Relaxed crystal structures

Ga2S3 (R-3c), relaxed in r2SCAN:
{"group": "R-3c", "cell": {"a": 6.147, "c": 16.667}, "sites": [["Ga", "12c", 0, 0, 0.146], ["S", "18e", 0.3025, 0, 0.25]]}
